Relaxed crystal structures

GdAl23Ge6O48 (Pm), relaxed in r2SCAN:
{"group": "Pm", "cell": {"a": 11.842, "b": 8.716, "c": 9.155, "beta": 124.57}, "sites": [["Gd", "1a", 0.2783, 0, 0.078], ["Al", "1a", 0.2438, 0, 0.6392], ["Al", "1a", 0.7518, 0, 0.3611], ["Al", "1a", 0.5341, 0, 0.6964], ["Ge", "1a", 0.9837, 0, 1.0009], ["O", "1a", 0.1177, 0, 0.7174], ["O", "1a", 0.8986, 0, 0.3227], ["O", "1a", 0.1583, 0, 0.2175], ["O", "1a", 0.8334, 0, 0.7819], ["O", "1a", 0.3514, 0, 0.5359], ["O", "1a", 0.6585, 0, 0.4673], ["O", "1a", 0.4566, 0, 0.0727], ["O", "1a", 0.5652, 0, 0.9094], ["Al", "2c", 0.2409, 0.3344, 0.6413], ["Al", "2c", 0.7616, 0.3339, 0.3623], ["Al", "2c", 0.4624, 0.3276, 0.286], ["Al", "2c", 0.5363, 0.3341, 0.7087], ["Ge", "2c", -0.0057, 0.3354, -0.0004], ["O", "2c", 0.1096, 0.333, 0.6979], ["O", "2c", 0.898, 0.3358, 0.3166], ["O", "2c", 0.1546, 0.3358, 0.2224], ["O", "2c", 0.8345, 0.3301, 0.7776], ["O", "2c", 0.3538, 0.3349, 0.5403], ["O", "2c", 0.6443, 0.3334, 0.4559], ["O", "2c", 0.4452, 0.3297, 0.08], ["O", "2c", 0.561, 0.3354, 0.9173], ["Al", "1b", 0.7388, 0.5, 0.6321], ["Al", "1b", 0.2608, 0.5, 0.3629], ["Al", "1b", 0.9675, 0.5, 0.2902], ["Al", "1b", 0.0362, 0.5, 0.7154], ["Ge", "1b", 0.5015, 0.5, 0.0023], ["O", "1b", 0.6064, 0.5, 0.6847], ["O", "1b", 0.3923, 0.5, 0.3071], ["O", "1b", 0.6685, 0.5, 0.2179], ["O", "1b", 0.3357, 0.5, 0.7848], ["O", "1b", 0.856, 0.5, 0.5411], ["O", "1b", 0.1463, 0.5, 0.4674], ["O", "1b", 0.9313, 0.5, 0.0736], ["O", "1b", 0.0578, 0.5, 0.9235], ["Al", "2c", 0.7334, 0.1626, 0.6233], ["Al", "2c", 0.2588, 0.1713, 0.3687], ["Al", "2c", 0.9629, 0.1669, 0.2929], ["Al", "2c", 0.0314, 0.1693, 0.7107], ["Ge", "2c", 0.5104, 0.1658, -0.0015], ["O", "2c", 0.6021, 0.1693, 0.6773], ["O", "2c", 0.3692, 0.1758, 0.2884], ["O", "2c", 0.6744, 0.1689, 0.2152], ["O", "2c", 0.3366, 0.167, 0.7822], ["O", "2c", 0.8573, 0.1713, 0.5391], ["O", "2c", 0.1444, 0.1653, 0.465], ["O", "2c", 0.9344, 0.1673, 0.08], ["O", "2c", 0.0636, 0.1632, 0.9274]]}

GdAl23Ge6O48 (Pm), relaxed in PBE0:
{"group": "Pm", "cell": {"a": 11.839, "b": 8.705, "c": 9.141, "beta": 124.51}, "sites": [["Gd", "1a", 0.2781, 0, 0.0781], ["Al", "1a", 0.2443, 0, 0.6395], ["Al", "1a", 0.7518, 0, 0.3609], ["Al", "1a", 0.5337, 0, 0.6959], ["Ge", "1a", 0.9839, 0, 0.001], ["O", "1a", 0.1177, 0, 0.718], ["O", "1a", 0.8991, 0, 0.3229], ["O", "1a", 0.1585, 0, 0.2172], ["O", "1a", 0.8337, 0, 0.7825], ["O", "1a", 0.3513, 0, 0.5356], ["O", "1a", 0.6592, 0, 0.4679], ["O", "1a", 0.4564, 0, 0.0722], ["O", "1a", 0.564, 0, 0.9085], ["Al", "2c", 0.2411, 0.3345, 0.6418], ["Al", "2c", 0.7614, 0.3339, 0.3619], ["Al", "2c", 0.4629, 0.3276, 0.2866], ["Al", "2c", 0.5359, 0.3341, 0.7083], ["Ge", "2c", -0.0056, 0.3354, -0.0003], ["O", "2c", 0.1093, 0.3329, 0.6979], ["O", "2c", 0.8983, 0.3358, 0.3166], ["O", "2c", 0.1545, 0.3359, 0.2222], ["O", "2c", 0.8349, 0.33, 0.778], ["O", "2c", 0.3537, 0.335, 0.5401], ["O", "2c", 0.6446, 0.3333, 0.4562], ["O", "2c", 0.4463, 0.3298, 0.0809], ["O", "2c", 0.56, 0.3353, 0.9165], ["Al", "1b", 0.7391, 0.5, 0.6324], ["Al", "1b", 0.2608, 0.5, 0.3627], ["Al", "1b", 0.9682, 0.5, 0.2908], ["Al", "1b", 0.0356, 0.5, 0.7148], ["Ge", "1b", 0.5016, 0.5, 0.0025], ["O", "1b", 0.6065, 0.5, 0.6849], ["O", "1b", 0.3927, 0.5, 0.3075], ["O", "1b", 0.6686, 0.5, 0.2176], ["O", "1b", 0.3357, 0.5, 0.7854], ["O", "1b", 0.8558, 0.5, 0.5408], ["O", "1b", 0.1466, 0.5, 0.4679], ["O", "1b", 0.9322, 0.5, 0.0742], ["O", "1b", 0.0569, 0.5, 0.9229], ["Al", "2c", 0.7338, 0.1625, 0.6237], ["Al", "2c", 0.2587, 0.1715, 0.3685], ["Al", "2c", 0.9636, 0.167, 0.2936], ["Al", "2c", 0.031, 0.1692, 0.7104], ["Ge", "2c", 0.5103, 0.1657, -0.0016], ["O", "2c", 0.602, 0.1693, 0.6772], ["O", "2c", 0.3687, 0.1763, 0.2877], ["O", "2c", 0.6744, 0.1688, 0.2148], ["O", "2c", 0.3365, 0.1671, 0.7824], ["O", "2c", 0.8573, 0.1714, 0.5389], ["O", "2c", 0.1447, 0.1653, 0.4653], ["O", "2c", 0.9356, 0.1672, 0.0808], ["O", "2c", 0.0632, 0.163, 0.9273]]}

GdGaAl22Ge6O48 (P1), relaxed in r2SCAN:
{"group": "P1", "cell": {"a": 11.86, "b": 8.722, "c": 9.161, "alpha": 90.01, "beta": 124.55, "gamma": 89.96}, "sites": [["Gd", "1a", 0.2772, -0.0034, 0.0759], ["Ga", "1a", 0.4624, 0.326, 0.287], ["Al", "1a", 0.4631, 0.6736, 0.2862], ["Al", "1a", 0.2438, -0.0004, 0.6393], ["Al", "1a", 0.752, 0.0003, 0.361], ["Al", "1a", 0.5334, 0.0002, 0.695], ["Ge", "1a", 0.9836, -0.0002, 0.0012], ["O", "1a", 0.1178, -0.0004, 0.7175], ["O", "1a", 0.8983, -0.0001, 0.322], ["O", "1a", 0.1574, -0.0011, 0.2171], ["O", "1a", 0.8335, -0.0002, 0.7824], ["O", "1a", 0.3506, -0.0008, 0.5359], ["O", "1a", 0.6594, 0.0005, 0.4679], ["O", "1a", 0.4564, 0.0007, 0.072], ["O", "1a", 0.5651, 0, 0.9086], ["Al", "1a", 0.2414, 0.3345, 0.6417], ["Al", "1a", 0.2411, 0.6661, 0.6415], ["Al", "1a", 0.7626, 0.334, 0.3628], ["Al", "1a", 0.7616, 0.6661, 0.3622], ["Al", "1a", 0.5358, 0.3342, 0.7072], ["Al", "1a", 0.5357, 0.6659, 0.7076], ["Ge", "1a", 0.995, 0.3353, 1.0002], ["Ge", "1a", 0.9941, 0.6646, 0.9997], ["O", "1a", 0.1103, 0.333, 0.6986], ["O", "1a", 0.11, 0.6671, 0.6982], ["O", "1a", 0.8981, 0.3359, 0.3165], ["O", "1a", 0.8978, 0.6642, 0.3162], ["O", "1a", 0.155, 0.3356, 0.2223], ["O", "1a", 0.1536, 0.6648, 0.2227], ["O", "1a", 0.8356, 0.33, 0.779], ["O", "1a", 0.8344, 0.67, 0.7779], ["O", "1a", 0.3535, 0.3346, 0.5394], ["O", "1a", 0.3532, 0.6658, 0.5406], ["O", "1a", 0.6505, 0.3337, 0.4609], ["O", "1a", 0.6447, 0.6667, 0.4559], ["O", "1a", 0.4429, 0.3298, 0.0724], ["O", "1a", 0.4458, 0.6705, 0.0802], ["O", "1a", 0.5616, 0.3354, 0.9161], ["O", "1a", 0.5612, 0.665, 0.9168], ["Al", "1a", 0.7401, 0.5004, 0.6334], ["Al", "1a", 0.2595, 0.5005, 0.3633], ["Al", "1a", 0.9675, 0.5001, 0.2902], ["Al", "1a", 0.0369, 0.5001, 0.7159], ["Ge", "1a", 0.5022, 0.5005, 0.0013], ["O", "1a", 0.606, 0.5001, 0.6834], ["O", "1a", 0.3895, 0.5055, 0.3077], ["O", "1a", 0.6684, 0.4997, 0.218], ["O", "1a", 0.3362, 0.5006, 0.7839], ["O", "1a", 0.8572, 0.5008, 0.5416], ["O", "1a", 0.1461, 0.4998, 0.4672], ["O", "1a", 0.9317, 0.4999, 0.074], ["O", "1a", 0.0578, 0.5003, 0.9237], ["Al", "1a", 0.735, 0.1622, 0.6248], ["Al", "1a", 0.7335, 0.8375, 0.6232], ["Al", "1a", 0.2569, 0.1703, 0.3687], ["Al", "1a", 0.2586, 0.8286, 0.3687], ["Al", "1a", 0.9626, 0.1668, 0.2928], ["Al", "1a", 0.9629, 0.833, 0.2928], ["Al", "1a", 0.0322, 0.1693, 0.7113], ["Al", "1a", 0.031, 0.8306, 0.7101], ["Ge", "1a", 0.5106, 0.1658, 0.9973], ["Ge", "1a", 0.5104, 0.8346, 0.9984], ["O", "1a", 0.6015, 0.1693, 0.6755], ["O", "1a", 0.6015, 0.8308, 0.6761], ["O", "1a", 0.3665, 0.1679, 0.2886], ["O", "1a", 0.369, 0.8242, 0.2885], ["O", "1a", 0.6741, 0.1694, 0.2153], ["O", "1a", 0.6743, 0.8313, 0.2151], ["O", "1a", 0.3368, 0.1666, 0.7808], ["O", "1a", 0.3366, 0.8331, 0.7829], ["O", "1a", 0.8587, 0.1707, 0.5395], ["O", "1a", 0.8573, 0.8286, 0.5389], ["O", "1a", 0.1439, 0.1652, 0.4646], ["O", "1a", 0.144, 0.8347, 0.4654], ["O", "1a", 0.9349, 0.1673, 0.0804], ["O", "1a", 0.9339, 0.8326, 0.0796], ["O", "1a", 0.0638, 0.1627, 0.9276], ["O", "1a", 0.063, 0.8362, 0.9267]]}

GdGaAl22Ge6O48 (P1), relaxed in r2SCAN:
{"group": "P1", "cell": {"a": 11.878, "b": 8.716, "c": 7.713, "alpha": 79.16, "beta": 84.45, "gamma": 89.92}, "sites": [["Gd", "1a", 0.2415, 0.9822, 0.0712], ["Ga", "1a", 0.3199, 0.2752, 0.2926], ["Al", "1a", 0.3203, 0.6248, 0.2942], ["Al", "1a", 0.9193, 0.8935, 0.6308], ["Al", "1a", 0.5702, 0.9393, 0.3701], ["Al", "1a", 0.6848, 0.0486, 0.7137], ["Ge", "1a", 0.9858, 0.0002, -0.0048], ["O", "1a", 0.2583, 0.0495, 0.7096], ["O", "1a", 0.737, 0.9475, 0.3147], ["O", "1a", 0.0516, 0.9629, 0.2117], ["O", "1a", 0.9425, 0.038, 0.7743], ["O", "1a", 0.0809, 0.9116, 0.5339], ["O", "1a", 0.4243, 0.9219, 0.482], ["O", "1a", 0.4192, 0.9887, 0.085], ["O", "1a", 0.6099, 0.0136, 0.9238], ["Al", "1a", 0.9197, 0.2301, 0.6309], ["Al", "1a", 0.9215, 0.5599, 0.6354], ["Al", "1a", 0.5802, 0.2733, 0.369], ["Al", "1a", 0.5787, 0.6047, 0.3703], ["Al", "1a", 0.6813, 0.3824, 0.714], ["Al", "1a", 0.6816, 0.7129, 0.7165], ["Ge", "1a", 0.9971, 0.3358, -0.0006], ["Ge", "1a", 0.9976, 0.6654, -0.0023], ["O", "1a", 0.2599, 0.3835, 0.6934], ["O", "1a", 0.26, 0.7189, 0.6889], ["O", "1a", 0.7397, 0.2843, 0.3132], ["O", "1a", 0.7392, 0.6124, 0.3141], ["O", "1a", 0.0481, 0.2992, 0.2182], ["O", "1a", 0.047, 0.6288, 0.2182], ["O", "1a", 0.9478, 0.368, 0.7787], ["O", "1a", 0.9466, 0.7052, 0.7774], ["O", "1a", 0.0832, 0.2429, 0.5367], ["O", "1a", 0.0836, 0.5761, 0.5404], ["O", "1a", 0.4167, 0.2535, 0.4716], ["O", "1a", 0.4142, 0.5897, 0.4664], ["O", "1a", 0.4049, 0.3182, 0.0765], ["O", "1a", 0.4041, 0.6553, 0.0875], ["O", "1a", 0.6021, 0.3489, 0.9224], ["O", "1a", 0.6023, 0.6777, 0.9256], ["Al", "1a", 0.4219, 0.3934, 0.6434], ["Al", "1a", 0.0799, 0.4411, 0.3595], ["Al", "1a", 0.8215, 0.4529, 0.287], ["Al", "1a", 0.1798, 0.5485, 0.7123], ["Ge", "1a", 0.4995, 0.5009, 0.0052], ["O", "1a", 0.7652, 0.5509, 0.6927], ["O", "1a", 0.2364, 0.4522, 0.3139], ["O", "1a", 0.5558, 0.4626, 0.2247], ["O", "1a", 0.4427, 0.5382, 0.7861], ["O", "1a", 0.586, 0.4102, 0.5447], ["O", "1a", 0.9153, 0.4237, 0.4605], ["O", "1a", 0.8974, 0.4881, 0.0733], ["O", "1a", 0.0975, 0.5133, 0.9207], ["Al", "1a", 0.4285, 0.0562, 0.6384], ["Al", "1a", 0.4233, 0.733, 0.6384], ["Al", "1a", 0.0734, 0.1085, 0.3627], ["Al", "1a", 0.0753, 0.7679, 0.3651], ["Al", "1a", 0.8151, 0.1188, 0.2872], ["Al", "1a", 0.816, 0.7852, 0.2887], ["Al", "1a", 0.1763, 0.2179, 0.7058], ["Al", "1a", 0.1788, 0.8829, 0.6953], ["Ge", "1a", 0.5094, 0.1662, 1.0047], ["Ge", "1a", 0.5089, 0.8334, 1.0087], ["O", "1a", 0.7647, 0.2211, 0.6894], ["O", "1a", 0.7642, 0.8835, 0.6901], ["O", "1a", 0.2235, 0.1167, 0.2911], ["O", "1a", 0.2257, 0.7769, 0.2909], ["O", "1a", 0.5632, 0.1336, 0.2239], ["O", "1a", 0.5631, 0.7939, 0.2253], ["O", "1a", 0.4448, 0.2007, 0.7876], ["O", "1a", 0.4433, 0.8685, 0.7981], ["O", "1a", 0.5909, 0.0813, 0.5457], ["O", "1a", 0.5887, 0.7371, 0.5469], ["O", "1a", 0.9133, 0.0905, 0.456], ["O", "1a", 0.9141, 0.7569, 0.4578], ["O", "1a", 0.8968, 0.1542, 0.0763], ["O", "1a", 0.8965, 0.8203, 0.0757], ["O", "1a", 0.0999, 0.1747, 0.9225], ["O", "1a", 0.1003, 0.8509, 0.9166]]}

GdAl23TiGe5O48 (P1), relaxed in r2SCAN:
{"group": "P1", "cell": {"a": 11.842, "b": 8.733, "c": 9.167, "alpha": 89.95, "beta": 124.44, "gamma": 90.03}, "sites": [["Gd", "1a", 0.2782, 0.0001, 0.0785], ["Ti", "1a", 0.5134, 0.1629, 0.0013], ["Al", "1a", 0.4628, 0.3293, 0.2873], ["Al", "1a", 0.4631, 0.6727, 0.2858], ["Al", "1a", 0.2426, -0.0002, 0.6375], ["Al", "1a", 0.7553, -0.0017, 0.3656], ["Al", "1a", 0.5333, -0.0012, 0.6933], ["Ge", "1a", 0.9835, 0, 0.0009], ["O", "1a", 0.1177, -0.0005, 0.7175], ["O", "1a", 0.899, -0.0001, 0.323], ["O", "1a", 0.1584, -0.0003, 0.2168], ["O", "1a", 0.8332, -0.0005, 0.7827], ["O", "1a", 0.3509, -0.0001, 0.5346], ["O", "1a", 0.6599, 0.0001, 0.4685], ["O", "1a", 0.4569, -0.0062, 0.0742], ["O", "1a", 0.5652, 0.9933, 0.9061], ["Al", "1a", 0.2402, 0.3342, 0.64], ["Al", "1a", 0.2415, 0.6652, 0.6419], ["Al", "1a", 0.7644, 0.3349, 0.367], ["Al", "1a", 0.7613, 0.6657, 0.3614], ["Al", "1a", 0.5357, 0.3351, 0.706], ["Al", "1a", 0.5358, 0.6655, 0.7074], ["Ge", "1a", 0.9942, 0.3357, 0.9997], ["Ge", "1a", 0.9943, 0.6648, 0.9998], ["O", "1a", 0.1095, 0.3335, 0.6978], ["O", "1a", 0.1097, 0.667, 0.698], ["O", "1a", 0.8986, 0.3357, 0.3174], ["O", "1a", 0.8986, 0.6641, 0.3172], ["O", "1a", 0.1544, 0.3363, 0.2215], ["O", "1a", 0.1543, 0.6644, 0.2223], ["O", "1a", 0.8344, 0.3306, 0.7785], ["O", "1a", 0.8348, 0.6701, 0.7777], ["O", "1a", 0.3533, 0.3348, 0.539], ["O", "1a", 0.3534, 0.6653, 0.5401], ["O", "1a", 0.6451, 0.3333, 0.4567], ["O", "1a", 0.6451, 0.6668, 0.4552], ["O", "1a", 0.4458, 0.3335, 0.0827], ["O", "1a", 0.4466, 0.6688, 0.0804], ["O", "1a", 0.5619, 0.341, 0.9139], ["O", "1a", 0.5614, 0.6636, 0.9164], ["Al", "1a", 0.7392, 0.5004, 0.6324], ["Al", "1a", 0.2604, 0.5003, 0.3625], ["Al", "1a", 0.9678, 0.5, 0.2905], ["Al", "1a", 0.0367, 0.5001, 0.716], ["Ge", "1a", 0.5024, 0.4989, 0.002], ["O", "1a", 0.6056, 0.5008, 0.6812], ["O", "1a", 0.3927, 0.5012, 0.3085], ["O", "1a", 0.6698, 0.4991, 0.2183], ["O", "1a", 0.3357, 0.4994, 0.7847], ["O", "1a", 0.8566, 0.5001, 0.5419], ["O", "1a", 0.1463, 0.5, 0.4673], ["O", "1a", 0.9314, 0.5002, 0.074], ["O", "1a", 0.0575, 0.5003, 0.9234], ["Al", "1a", 0.7345, 0.1626, 0.6245], ["Al", "1a", 0.7338, 0.8371, 0.6235], ["Al", "1a", 0.258, 0.1716, 0.3677], ["Al", "1a", 0.2587, 0.8285, 0.3683], ["Al", "1a", 0.9625, 0.167, 0.2922], ["Al", "1a", 0.9633, 0.8329, 0.2933], ["Al", "1a", 0.0333, 0.1693, 0.7129], ["Al", "1a", 0.0318, 0.8305, 0.7113], ["Ge", "1a", 0.5109, 0.8304, 0.9977], ["O", "1a", 0.6017, 0.1691, 0.6766], ["O", "1a", 0.601, 0.8297, 0.6737], ["O", "1a", 0.3692, 0.1765, 0.2878], ["O", "1a", 0.369, 0.8239, 0.2877], ["O", "1a", 0.679, 0.1688, 0.2232], ["O", "1a", 0.6751, 0.8312, 0.2152], ["O", "1a", 0.3319, 0.1665, 0.777], ["O", "1a", 0.3365, 0.8328, 0.7821], ["O", "1a", 0.8597, 0.1716, 0.544], ["O", "1a", 0.858, 0.8288, 0.5392], ["O", "1a", 0.1429, 0.165, 0.461], ["O", "1a", 0.1444, 0.8347, 0.465], ["O", "1a", 0.9341, 0.1672, 0.0796], ["O", "1a", 0.9346, 0.8328, 0.0804], ["O", "1a", 0.064, 0.1633, 0.9282], ["O", "1a", 0.0635, 0.8367, 0.9274]]}
